Relaxed structures from a DFT study of interstitial H near the interface of HfO2/SiO2 on Si0.75Ge0.25(001) strained to Si

They can include metastable forms and reference structures, such as a clean host or a free molecule. Learned potentials proposed many of the starting structures, and made any amorphous part.

A periodic cell (Ge22H5Hf33O130Si100, charge -1), relaxed in r2SCAN:
290
Lattice="10.8885 0 0 0 10.8885 0 1.0626 -0.3853 38.1647" pbc="T T T"
O 2.835 2.763 0.062
O 8.305 8.133 0.11
Si 4.04 3.862 0.229
Si 9.468 9.271 0.205
Si 1.587 1.748 0.331
Si 1.991 7.058 0.299
Si 4.06 9.386 0.28
Si 7.198 6.982 0.405
Si 7.493 1.802 0.492
Si 9.133 3.571 0.486
Ge 2.817 0.053 1.541
Si 0.235 8.137 1.499
Si 8.504 0.05 1.636
Si 5.667 2.772 1.609
Si 3.06 5.504 1.64
Ge 5.579 8.181 1.63
Ge 8.294 5.39 1.733
Ge 0.059 2.755 1.764
Si 4.284 1.373 2.938
Ge 1.548 4.21 2.999
Si 9.8 6.79 2.961
Si 1.509 9.519 2.971
Ge 7.011 9.613 2.971
Si 6.905 4.089 3.133
Si 4.327 6.804 3.11
Si 9.756 1.292 3.173
Ge 8.397 8.161 4.347
Si 5.603 0.04 4.372
Ge 2.922 2.733 4.357
Si 8.334 2.71 4.427
Si 0.191 5.507 4.434
Si 2.901 8.195 4.37
Si 5.639 5.468 4.514
Si 0.244 10.839 4.468
Si 1.576 1.362 5.798
Si 6.963 1.366 5.755
Si 4.245 4.101 5.786
Si 9.723 4.094 5.777
Si 7.036 6.828 5.814
Si 1.555 6.851 5.758
Si 4.276 9.545 5.766
Si 9.727 9.521 5.781
Ge 8.339 0.004 7.145
Ge 5.597 2.713 7.148
Si 2.953 0.038 7.161
Si 11.084 2.725 7.152
Ge 2.89 5.474 7.164
Si 8.399 5.473 7.167
Ge 11.059 8.148 7.172
Si 5.654 8.19 7.154
Si 9.723 1.376 8.53
Si 1.525 4.09 8.548
Ge 6.987 4.122 8.534
Si 4.315 6.816 8.531
Ge 1.56 9.568 8.542
Si 4.275 1.363 8.588
Si 9.713 6.798 8.598
Si 6.992 9.527 8.565
Si 5.663 0.014 9.937
Si 11.022 0.001 9.908
Si 2.926 2.778 9.908
Si 11.081 5.437 9.945
Si 5.619 5.465 9.94
Ge 2.972 8.174 9.937
Si 8.352 8.181 9.946
Ge 8.349 2.72 9.952
Si 1.526 1.389 11.151
Si 9.676 4.14 11.308
Si 1.583 6.788 11.29
Si 6.966 6.824 11.285
Si 4.348 9.552 11.311
Si 6.989 1.338 11.37
Si 4.293 4.104 11.353
Si 9.698 9.538 11.353
Ge 2.899 0.063 12.54
Ge 11.016 2.661 12.553
Si 11.115 8.131 12.635
Si 5.63 2.702 12.742
Si 2.968 5.52 12.71
Ge 8.319 5.52 12.735
Si 8.309 -0.022 12.775
Ge 5.687 8.187 12.76
Ge 1.52 4.084 13.888
Si 1.581 9.548 13.922
Si 4.244 1.313 14.066
Si 9.748 1.296 14.066
Si 6.953 4.072 14.13
Si 9.708 6.963 14.104
Si 4.244 6.897 14.194
Ge 7.088 9.476 14.362
Si 2.541 2.438 15.208
Si 10.859 5.259 15.206
Si 8.695 2.968 15.293
Si 11.274 0.033 15.382
Si 3.269 8.762 15.353
Si 5.076 10.403 15.363
Si 5.808 5.678 15.459
O 1.454 1.319 15.645
Si 9.181 8.808 15.553
O 9.78 4.12 15.778
O 7.167 6.489 15.897
H 0.764 5.812 16.329
O 3.003 3.216 16.57
H 7.188 7.14 16.605
O 8.161 2.208 16.653
H 5.277 -0.048 16.779
O 5.036 5.358 16.879
O 2.56 8.637 16.872
O 11.359 10.361 16.957
O 8.993 8.157 17.148
Si 1.402 9.336 17.785
Si 7.846 2.713 18.146
Si 2.557 3.308 18.11
O 6.439 3.515 18.078
O 10.045 5.919 18.175
O 1.041 3.92 18.251
Si 5.262 4.603 18.276
Si 9.86 7.523 18.36
O 11.33 8.198 18.444
O 2.666 1.831 18.744
O 9.195 3.483 18.663
O 3.786 4.147 18.802
Si 10.488 4.486 18.794
O 2.117 10.138 19.011
O 7.479 1.488 19.121
O 5.895 5.545 19.449
Si 2.112 0.698 19.727
O 9.049 7.746 19.796
O 0.587 1.18 20.066
O 6.662 10.073 20.15
Si 7.532 0.549 20.413
O 10.716 4.72 20.378
O 9.119 0.236 20.639
Si 6.362 5.173 20.955
O 2.974 0.61 21.091
Si 10.4 1.002 21.225
O 7.813 4.533 21.251
Si 9.206 7.98 21.386
Hf 5.996 8.793 21.464
O 5.271 4.141 21.612
O 6.359 6.648 21.661
O 7.061 1.22 21.804
O 3.251 5.758 21.837
O 10.352 8.953 21.796
Hf 9.711 4.448 21.973
O 10.043 2.399 22.057
O 4.145 8.235 22.072
O 9.327 6.567 22.244
O 7.848 8.545 22.205
O 1.544 7.693 22.33
O 2.83 3.15 22.366
Si 3.88 4.364 22.368
O 11.053 0.273 22.523
Si 3.009 7.183 22.543
O 5.41 10.264 22.744
Hf 3.145 1.038 22.991
O 11.278 4.802 23.311
Hf 0.692 9.232 23.308
Hf 7.576 6.617 23.473
O 2.587 9.95 23.476
Hf 6.576 0.85 23.691
O 4.906 1.964 23.759
O 1.577 1.812 23.924
O 3.835 4.603 24.027
O 6.46 4.999 23.987
Hf 10.428 1.538 24.12
O 8.849 4.855 24.116
O 8.401 1.981 24.164
O 3.34 7.201 24.22
O 5.88 7.603 24.205
Hf 1.837 3.828 24.342
Hf 4.444 9.182 24.283
O 11.45 7.825 24.838
Hf 10.419 6.026 24.888
O 8.713 7.438 24.942
O 10.623 10.601 24.907
O 6.215 10.145 25.058
O 3.714 0.345 25.23
Hf 7.5 3.603 25.175
Hf 5.038 5.922 25.151
O 10.986 3.073 25.431
O 1.37 5.479 25.631
O 6.581 1.666 25.716
Hf 4.543 2.2 25.897
O 2.714 3.007 26.069
O 5.588 4.011 26.103
Hf 2.151 7.313 26.173
O 3.713 8.77 26.192
O 6.691 6.27 26.495
O 3.753 6.017 26.674
O 8.597 9.758 26.686
O 9.778 5.988 26.766
Hf 6.815 -0.249 26.918
Hf 8.292 7.576 26.937
O 1.449 0.767 27.015
O 1.278 9.115 27.034
Hf 10.515 10.411 26.955
O 7.992 3.751 27.071
Hf 3.017 10.469 27.065
O 9.917 1.443 27.202
Hf 0.932 2.707 27.317
O 4.691 0.881 27.522
O 6.482 8.814 27.72
Hf 6.503 4.906 28.055
O 1.939 6.897 28.236
O 9.971 7.938 28.177
O 7.263 1.124 28.359
O 10.385 3.907 28.364
Hf 8.871 2.49 28.541
O 2.231 3.784 28.482
O 4.897 3.656 28.615
Hf 3.372 5.463 28.654
O 8.018 6.164 28.711
Hf 9.949 5.848 28.908
O 5.217 6.378 29.013
O 2.767 9.713 29.03
O 10.611 10.325 29.04
Hf 0.828 8.503 29.14
Hf 5.593 1.869 29.369
O 0.916 1.859 29.509
Hf 5.755 8.32 29.547
O 7.29 3.46 29.566
O 5.405 10.48 29.831
O 3.719 1.499 30.055
O 11.06 6.928 30.273
O 9.272 1.875 30.436
Hf 2.348 2.96 30.36
O 2.898 5.103 30.541
O 7.371 8.193 30.523
Hf 10.891 0.482 30.747
Hf 3.6 10.355 30.683
O 9.527 4.66 30.892
O 4.392 8.46 31.047
O 0.911 9.351 31.049
O 5.839 2.499 31.399
Hf 7.92 3.235 31.556
O 1.938 0.845 31.76
O 1.042 3.678 31.809
Si 10.563 4.494 32.111
Si 7.699 8.392 32.093
O 3.488 3.368 32.231
O 7.06 4.922 32.222
Hf 11.152 7.859 32.303
O 9.869 0.082 32.435
O 2.379 7.202 32.416
O 9.159 7.83 32.357
O 7.451 9.94 32.462
Hf 2.499 5.173 32.618
Si 4.82 2.592 32.674
O 7.791 1.692 32.78
O 11.221 5.802 32.78
O 6.486 7.581 32.908
O 3.201 9.826 32.859
O 4.252 1.104 33.037
Si 8.394 0.234 33.078
Si 2.738 0.465 33.149
O 4.71 5.932 33.092
Hf 4.04 7.939 33.12
O 9.736 3.575 33.205
Si 6.36 5.927 33.242
O 5.428 3.312 34.004
O 11.18 8.716 34.088
O 1.909 0.769 34.462
O 2.427 5.178 34.576
O 8.243 0.05 34.698
O 7.17 5.826 34.652
Si 9.96 3.422 34.872
O 3.4 7.589 34.971
O 11.489 2.873 35.196
O 8.765 2.492 35.4
O 9.621 4.903 35.405
O 9.242 7.457 35.384
O 3.469 2.534 35.467
Si 5.097 2.788 35.533
Si 10.74 8.128 35.521
Si 1.938 1.953 35.584
Si 8.473 6.049 35.613
Si 2.422 6.428 35.602
Si 7.785 1.225 35.711
O 6.173 1.55 35.655
O 11.801 6.958 35.865
O 5.433 3.782 36.779
O 10.804 9.2 36.766
O 1.843 1.263 37.042
O 2.827 5.853 37.066
O 7.858 5.972 37.11
O 8.111 0.761 37.21
H 5.773 9.573 37.234
H 10.685 3.613 37.326
O 4.011 7.901 37.959

A periodic cell (Ge22H5Hf33O130Si100, net moment 1 μB), relaxed in r2SCAN:
290
Lattice="10.8885 0 0 0 10.8885 0 1.0626 -0.3853 38.1647" pbc="T T T"
O 2.843 2.777 0.092
O 8.312 8.146 0.139
Si 4.05 3.873 0.234
Si 9.477 9.281 0.212
Si 1.594 1.76 0.34
Si 2 7.07 0.305
Si 4.07 9.402 0.293
Si 7.206 6.991 0.413
Si 7.504 1.814 0.498
Si 9.143 3.584 0.498
Si 0.245 8.15 1.512
Ge 2.828 0.069 1.555
Si 8.516 0.063 1.646
Si 5.678 2.786 1.62
Si 3.072 5.519 1.649
Ge 5.589 8.193 1.642
Ge 8.304 5.402 1.747
Ge 0.068 2.766 1.777
Si 4.295 1.388 2.951
Ge 1.559 4.224 3.008
Si 9.809 6.802 2.976
Si 1.52 9.534 2.983
Ge 7.021 9.627 2.981
Si 6.915 4.103 3.147
Si 4.335 6.819 3.122
Si 9.767 1.305 3.187
Si 5.615 0.054 4.387
Ge 2.933 2.75 4.37
Si 8.346 2.725 4.44
Si 0.204 5.52 4.448
Si 2.912 8.213 4.383
Ge 8.403 8.174 4.361
Si 0.259 -0.033 4.483
Si 5.65 5.486 4.526
Si 1.589 1.381 5.816
Si 6.977 1.379 5.769
Si 4.258 4.119 5.799
Si 9.735 4.108 5.791
Si 7.041 6.844 5.835
Si 1.568 6.866 5.771
Si 9.742 9.532 5.789
Si 4.286 9.562 5.782
Ge 8.357 0.014 7.155
Si 2.967 0.058 7.179
Si 0.209 2.745 7.174
Ge 5.614 2.733 7.158
Ge 2.908 5.495 7.179
Si 8.41 5.487 7.18
Si 5.657 8.207 7.181
Ge 11.069 8.16 7.186
Si 9.737 1.383 8.544
Si 4.294 1.388 8.6
Si 1.541 4.119 8.564
Ge 7.002 4.136 8.553
Si 4.318 6.832 8.566
Si 9.72 6.811 8.614
Si 7.009 9.546 8.58
Ge 1.57 9.582 8.554
Si 5.691 0.044 9.947
Si 11.038 0.012 9.928
Si 2.95 2.811 9.917
Ge 8.357 2.717 9.965
Si 5.641 5.481 9.965
Si 11.089 5.46 9.965
Ge 2.959 8.191 9.97
Si 8.359 8.191 9.967
Si 1.558 1.408 11.145
Si 9.704 4.119 11.309
Si 1.552 6.822 11.339
Si 6.985 6.837 11.326
Si 4.376 9.574 11.3
Si 7.003 1.359 11.412
Si 4.316 4.132 11.377
Si 9.696 9.551 11.372
Ge 2.964 0.122 12.52
Ge 11.064 2.667 12.562
Ge 8.362 5.495 12.733
Si 2.976 5.556 12.702
Si 11.091 8.188 12.712
Si 8.335 -0.011 12.805
Si 5.66 2.734 12.788
Ge 5.676 8.21 12.772
Ge 1.581 4.087 13.882
Si 1.642 9.618 13.884
Si 4.284 1.341 14.1
Si 9.778 1.312 14.067
Si 9.748 6.858 14.135
Si 6.987 4.164 14.21
Si 4.187 6.958 14.191
Ge 7.032 9.553 14.361
Si 2.634 2.514 15.245
Si 0.544 0.184 15.307
Si 8.758 2.959 15.342
Si 10.956 5.21 15.254
Si 5.773 5.819 15.447
Si 3.239 8.802 15.366
Si 5.049 10.431 15.423
Si 8.223 7.86 15.646
H 7.556 4.367 15.73
O 1.559 1.389 15.755
O 9.914 4.04 15.812
O 6.973 6.843 15.885
H 0.838 5.817 16.36
O 3.055 3.314 16.593
O 8.173 2.176 16.654
O 11.174 10.253 16.712
H 5.292 -0.025 16.83
O 2.456 8.653 16.835
O 5.109 5.4 16.876
O 8.864 8.076 17.148
Si 1.256 9.367 17.688
Si 2.581 3.382 18.137
O 6.44 3.508 18.055
Si 7.844 2.701 18.155
O 1.054 3.971 18.247
O 10.02 5.907 18.157
Si 5.304 4.638 18.279
Si 9.769 7.495 18.372
O 11.197 8.253 18.384
O 9.203 3.47 18.644
O 2.673 1.902 18.756
O 3.814 4.223 18.806
Si 10.484 4.485 18.808
O 1.942 10.265 18.846
O 7.461 1.478 19.116
O 5.958 5.555 19.447
Si 2.052 0.756 19.692
O 8.996 7.727 19.808
O 11.438 1.277 20.057
O 6.659 10.062 20.149
Si 7.524 0.539 20.417
O 10.702 4.729 20.382
O 9.117 0.246 20.622
O 2.913 0.565 21.041
Si 6.38 5.177 20.967
Si 10.381 1.026 21.228
O 7.822 4.519 21.252
Si 9.188 7.983 21.401
Hf 5.99 8.79 21.477
O 5.272 4.149 21.596
O 6.374 6.65 21.67
O 7.057 1.213 21.802
O 3.24 5.749 21.829
O 10.356 8.948 21.762
Hf 9.708 4.455 21.998
O 4.139 8.222 22.048
O 10.022 2.41 22.072
O 7.846 8.561 22.226
O 2.84 3.133 22.33
O 9.315 6.572 22.253
O 1.54 7.689 22.318
Si 3.878 4.356 22.355
O 11.043 0.275 22.505
Si 3.003 7.176 22.537
O 5.386 10.267 22.74
Hf 3.135 1.026 22.951
O 11.284 4.807 23.312
Hf 0.686 9.227 23.294
Hf 7.571 6.626 23.499
O 2.578 9.946 23.456
Hf 6.569 0.843 23.694
O 4.891 1.948 23.745
O 1.583 1.807 23.904
O 3.831 4.59 24.014
O 6.459 4.997 23.985
Hf 10.427 1.532 24.128
O 8.85 4.854 24.119
O 8.399 1.971 24.17
O 3.336 7.198 24.212
O 5.87 7.605 24.205
Hf 1.837 3.821 24.34
Hf 4.431 9.185 24.291
O 11.452 7.82 24.828
Hf 10.419 6.024 24.899
O 10.628 10.593 24.901
O 8.718 7.442 24.953
Hf 5.029 5.913 25.15
O 6.211 10.14 25.054
O 3.706 0.328 25.224
Hf 7.493 3.596 25.178
O 10.99 3.065 25.425
O 1.37 5.472 25.633
O 6.57 1.663 25.707
Hf 4.531 2.189 25.884
O 2.707 3.003 26.066
O 5.577 4.002 26.097
Hf 2.147 7.308 26.176
O 3.707 8.763 26.194
O 6.689 6.263 26.489
O 3.749 6.014 26.674
O 8.594 9.76 26.686
O 9.78 5.987 26.774
Hf 6.81 -0.253 26.919
Hf 8.289 7.577 26.948
O 1.447 0.766 27.016
O 1.272 9.111 27.035
Hf 10.513 10.41 26.956
O 7.986 3.747 27.07
Hf 3.011 10.464 27.069
O 9.915 1.443 27.197
Hf 0.93 2.706 27.323
O 4.682 0.882 27.517
O 6.484 8.809 27.721
Hf 6.5 4.907 28.057
O 1.934 6.894 28.237
O 9.964 7.937 28.185
O 7.256 1.124 28.353
O 10.38 3.904 28.366
Hf 8.867 2.486 28.541
O 2.232 3.782 28.485
O 4.895 3.661 28.622
Hf 3.37 5.463 28.659
O 8.014 6.163 28.713
Hf 9.946 5.846 28.916
O 5.215 6.381 29.012
O 2.763 9.71 29.032
O 10.611 10.325 29.04
Hf 0.825 8.502 29.143
Hf 5.588 1.871 29.368
O 0.915 1.858 29.513
O 7.29 3.46 29.567
Hf 5.757 8.32 29.553
O 5.4 10.477 29.825
O 3.719 1.498 30.061
O 11.058 6.929 30.28
O 9.268 1.871 30.437
Hf 2.348 2.961 30.366
O 2.895 5.104 30.546
O 7.373 8.198 30.532
Hf 10.89 0.481 30.75
Hf 3.597 10.353 30.685
O 9.529 4.657 30.9
O 4.394 8.461 31.053
O 0.911 9.353 31.052
O 5.842 2.496 31.402
Hf 7.919 3.235 31.558
O 1.938 0.848 31.767
O 1.045 3.679 31.818
Si 10.566 4.495 32.119
Si 7.701 8.397 32.101
O 3.493 3.372 32.235
O 7.064 4.92 32.235
Hf 11.154 7.86 32.307
O 9.872 0.085 32.442
O 2.383 7.204 32.425
O 9.162 7.835 32.368
O 7.452 9.944 32.475
Hf 2.503 5.175 32.624
Si 4.824 2.592 32.678
O 7.797 1.698 32.793
O 11.224 5.805 32.786
O 6.489 7.582 32.916
O 3.202 9.829 32.864
O 4.253 1.109 33.049
Si 8.398 0.238 33.086
O 4.714 5.934 33.103
Hf 4.044 7.943 33.124
Si 2.74 0.468 33.155
O 9.744 3.578 33.218
Si 6.364 5.929 33.25
O 5.432 3.313 34.01
O 11.188 8.715 34.097
O 1.916 0.774 34.473
O 2.428 5.182 34.586
O 8.252 0.056 34.71
O 7.175 5.831 34.664
Si 9.967 3.427 34.88
O 3.405 7.596 34.981
O 11.495 2.878 35.217
O 8.775 2.499 35.42
O 9.627 4.907 35.422
O 9.249 7.463 35.404
O 3.477 2.538 35.489
Si 5.104 2.792 35.538
Si 10.748 8.131 35.528
Si 1.945 1.958 35.592
Si 8.479 6.053 35.621
Si 2.429 6.435 35.607
Si 7.794 1.231 35.719
O 6.181 1.558 35.673
O 11.809 6.965 35.888
O 5.44 3.787 36.789
O 10.81 9.206 36.778
O 1.851 1.27 37.057
O 2.84 5.864 37.077
O 7.867 5.979 37.124
O 8.117 0.769 37.224
H 10.705 3.637 37.346
H 5.786 9.591 37.252
O 4.018 7.919 37.98

A periodic cell (Ge22H5Hf33O130Si100, net moment 1 μB), relaxed in r2SCAN:
290
Lattice="10.8885 0 0 0 10.8885 0 1.0626 -0.3853 38.1647" pbc="T T T"
O 2.837 2.771 0.077
O 8.305 8.141 0.125
Si 4.043 3.868 0.225
Si 9.471 9.276 0.202
Si 1.589 1.754 0.329
Si 1.993 7.062 0.295
Si 4.063 9.394 0.277
Si 7.2 6.986 0.402
Si 7.498 1.808 0.487
Si 9.137 3.577 0.484
Ge 2.821 0.061 1.539
Si 0.238 8.143 1.498
Si 8.509 0.057 1.634
Si 5.671 2.779 1.607
Si 3.065 5.512 1.638
Ge 5.581 8.186 1.626
Ge 8.298 5.395 1.733
Ge 0.06 2.76 1.763
Si 4.288 1.381 2.934
Ge 1.55 4.217 2.994
Si 9.803 6.796 2.959
Si 1.513 9.527 2.968
Ge 7.012 9.62 2.964
Si 6.909 4.097 3.132
Si 4.329 6.812 3.108
Si 9.759 1.299 3.173
Ge 8.395 8.167 4.34
Si 5.606 0.047 4.369
Ge 2.924 2.742 4.351
Si 8.338 2.719 4.425
Si 0.195 5.513 4.431
Si 2.904 8.205 4.367
Si 0.25 -0.041 4.466
Si 5.643 5.478 4.511
Si 1.581 1.373 5.796
Si 6.966 1.373 5.75
Si 4.248 4.11 5.781
Si 9.726 4.103 5.775
Si 7.036 6.839 5.814
Si 1.558 6.859 5.752
Si 9.729 9.526 5.771
Si 4.278 9.555 5.763
Ge 8.346 0.01 7.135
Ge 5.6 2.721 7.141
Si 2.957 0.049 7.158
Si 0.201 2.737 7.151
Ge 2.895 5.486 7.158
Si 8.401 5.481 7.163
Si 5.653 8.202 7.156
Ge 11.057 8.153 7.165
Si 9.728 1.379 8.521
Si 1.531 4.107 8.545
Ge 6.989 4.128 8.529
Si 4.313 6.826 8.531
Ge 1.556 9.577 8.531
Si 4.28 1.374 8.584
Si 9.712 6.804 8.595
Si 6.997 9.542 8.56
Si 5.676 0.033 9.933
Si 11.026 0.01 9.904
Ge 8.35 2.717 9.939
Si 2.934 2.795 9.901
Si 11.081 5.448 9.944
Si 5.621 5.472 9.935
Ge 2.958 8.184 9.931
Si 8.352 8.191 9.94
Si 1.536 1.401 11.138
Si 9.685 4.124 11.293
Si 1.565 6.81 11.296
Si 6.971 6.831 11.278
Si 4.349 9.565 11.284
Si 9.691 9.552 11.348
Si 6.993 1.36 11.38
Si 4.298 4.117 11.352
Ge 2.935 0.105 12.517
Ge 11.033 2.659 12.554
Si 2.954 5.53 12.693
Ge 8.32 5.497 12.704
Ge 5.654 8.178 12.733
Si 11.109 8.175 12.65
Si 8.319 -0.008 12.779
Si 5.649 2.738 12.758
Ge 1.538 4.08 13.889
Si 1.621 9.589 13.887
Si 4.273 1.336 14.072
Si 9.749 1.311 14.076
Si 9.752 6.879 14.065
Si 6.974 4.109 14.162
Si 4.21 6.904 14.18
Ge 7.009 9.522 14.309
Si 2.619 2.501 15.228
Si 10.895 5.228 15.237
Si 0.517 0.16 15.324
Si 8.7 2.971 15.326
Si 5.788 5.731 15.449
Si 3.252 8.771 15.353
Si 5.05 10.419 15.389
Si 8.774 8.399 15.557
O 1.548 1.373 15.731
O 9.796 4.113 15.806
O 7.011 6.777 15.935
H 0.777 5.826 16.349
O 3.055 3.29 16.584
O 8.167 2.191 16.666
H 5.298 -0.045 16.798
O 2.488 8.649 16.837
O 11.219 10.275 16.773
O 5.097 5.383 16.893
H 7.02 6.931 16.888
O 8.864 8.048 17.195
Si 1.3 9.354 17.71
Si 2.581 3.346 18.127
O 6.461 3.521 18.066
Si 7.854 2.695 18.169
O 1.059 3.942 18.245
O 10.037 5.892 18.19
Si 5.294 4.613 18.295
Si 9.808 7.482 18.398
O 11.241 8.227 18.39
O 2.679 1.864 18.738
O 9.216 3.452 18.668
O 3.812 4.182 18.815
Si 10.5 4.464 18.824
O 1.988 10.221 18.892
O 7.454 1.473 19.126
O 5.944 5.559 19.447
Si 2.076 0.733 19.704
O 9.02 7.719 19.823
O 0.572 1.252 20.063
O 6.671 10.05 20.154
Si 7.535 0.528 20.422
O 10.73 4.705 20.396
O 9.13 0.24 20.612
Si 6.386 5.179 20.967
O 2.943 0.571 21.053
Si 10.393 1.016 21.227
O 7.831 4.522 21.238
Si 9.201 7.978 21.415
Hf 5.998 8.79 21.493
O 5.281 4.149 21.595
O 6.386 6.652 21.667
O 7.074 1.197 21.811
O 3.249 5.747 21.829
O 10.365 8.947 21.771
Hf 9.714 4.446 22.002
O 4.144 8.219 22.043
O 10.029 2.4 22.069
O 7.858 8.556 22.237
O 2.851 3.13 22.337
O 9.328 6.565 22.262
O 1.546 7.685 22.322
Si 3.887 4.355 22.357
O 11.05 0.269 22.51
Si 3.011 7.175 22.537
O 5.386 10.27 22.748
Hf 3.152 1.024 22.963
O 11.29 4.798 23.314
Hf 0.696 9.224 23.302
Hf 7.58 6.623 23.503
O 2.587 9.942 23.461
Hf 6.579 0.839 23.703
O 4.906 1.951 23.754
O 1.591 1.801 23.905
O 3.839 4.592 24.015
O 6.466 4.995 23.981
Hf 10.435 1.527 24.128
O 8.857 4.848 24.12
O 8.407 1.969 24.172
O 3.346 7.198 24.212
O 5.877 7.605 24.2
Hf 1.846 3.816 24.341
Hf 4.436 9.184 24.299
O 11.46 7.815 24.832
Hf 10.428 6.019 24.899
O 10.634 10.588 24.903
O 8.727 7.438 24.955
Hf 5.037 5.912 25.148
O 6.221 10.135 25.058
O 3.718 0.325 25.225
Hf 7.5 3.593 25.178
O 10.998 3.061 25.425
O 1.378 5.467 25.632
O 6.581 1.658 25.715
Hf 4.542 2.187 25.893
O 2.717 2.998 26.066
O 5.586 4 26.093
Hf 2.154 7.303 26.178
O 3.715 8.759 26.199
O 6.697 6.259 26.485
O 3.758 6.009 26.672
O 8.6 9.754 26.689
O 9.788 5.981 26.774
Hf 6.817 -0.259 26.924
O 1.453 0.761 27.013
Hf 8.296 7.572 26.95
O 1.279 9.106 27.035
Hf 10.518 10.405 26.957
O 7.994 3.744 27.069
Hf 3.017 10.46 27.073
O 9.921 1.438 27.196
Hf 0.936 2.7 27.323
O 4.69 0.873 27.519
O 6.49 8.8 27.72
Hf 6.507 4.901 28.054
O 1.943 6.889 28.236
O 9.971 7.931 28.184
O 7.265 1.117 28.357
O 10.387 3.899 28.365
Hf 8.874 2.481 28.541
O 2.238 3.775 28.483
O 4.902 3.651 28.611
Hf 3.376 5.455 28.657
O 8.019 6.159 28.709
Hf 9.952 5.839 28.915
O 5.221 6.371 29.01
O 2.766 9.707 29.032
O 10.615 10.319 29.039
Hf 0.83 8.496 29.143
Hf 5.595 1.865 29.368
O 0.919 1.851 29.508
O 7.295 3.455 29.564
Hf 5.76 8.312 29.551
O 5.408 10.469 29.823
O 3.725 1.493 30.056
O 11.065 6.92 30.276
O 9.274 1.868 30.436
Hf 2.351 2.952 30.363
O 2.902 5.095 30.542
O 7.377 8.187 30.527
Hf 10.894 0.475 30.749
Hf 3.605 10.349 30.684
O 9.53 4.655 30.893
O 4.396 8.454 31.048
O 0.911 9.346 31.05
O 5.843 2.493 31.398
Hf 7.922 3.23 31.556
O 1.941 0.842 31.76
O 1.045 3.674 31.81
Si 10.567 4.49 32.112
Si 7.702 8.388 32.097
O 3.491 3.362 32.233
O 7.064 4.916 32.225
Hf 11.155 7.853 32.304
O 9.872 0.079 32.437
O 2.383 7.197 32.419
O 9.163 7.825 32.363
O 7.454 9.936 32.466
Hf 2.503 5.168 32.619
Si 4.824 2.586 32.673
O 7.795 1.689 32.785
O 11.224 5.797 32.783
O 6.488 7.576 32.911
O 3.204 9.822 32.859
O 4.256 1.1 33.04
Si 8.397 0.23 33.079
Si 2.742 0.461 33.149
O 4.713 5.927 33.095
Hf 4.044 7.935 33.12
O 9.74 3.572 33.207
Si 6.362 5.922 33.243
O 5.432 3.308 34.003
O 11.188 8.711 34.091
O 1.914 0.767 34.464
O 2.427 5.174 34.58
O 8.248 0.047 34.702
O 7.173 5.823 34.655
Si 9.963 3.42 34.871
O 3.403 7.587 34.975
O 11.492 2.872 35.203
O 8.771 2.491 35.408
O 9.625 4.9 35.41
O 9.247 7.456 35.392
O 3.474 2.533 35.476
Si 5.101 2.786 35.531
Si 10.745 8.125 35.521
Si 1.942 1.952 35.583
Si 8.477 6.047 35.611
Si 2.425 6.426 35.601
Si 7.79 1.224 35.71
O 6.177 1.551 35.663
O 11.806 6.958 35.878
O 5.436 3.783 36.78
O 10.806 9.201 36.767
O 1.845 1.265 37.045
O 2.833 5.853 37.069
O 7.864 5.972 37.113
O 8.113 0.761 37.214
H 5.778 9.581 37.235
H 10.698 3.628 37.33
O 4.011 7.911 37.964
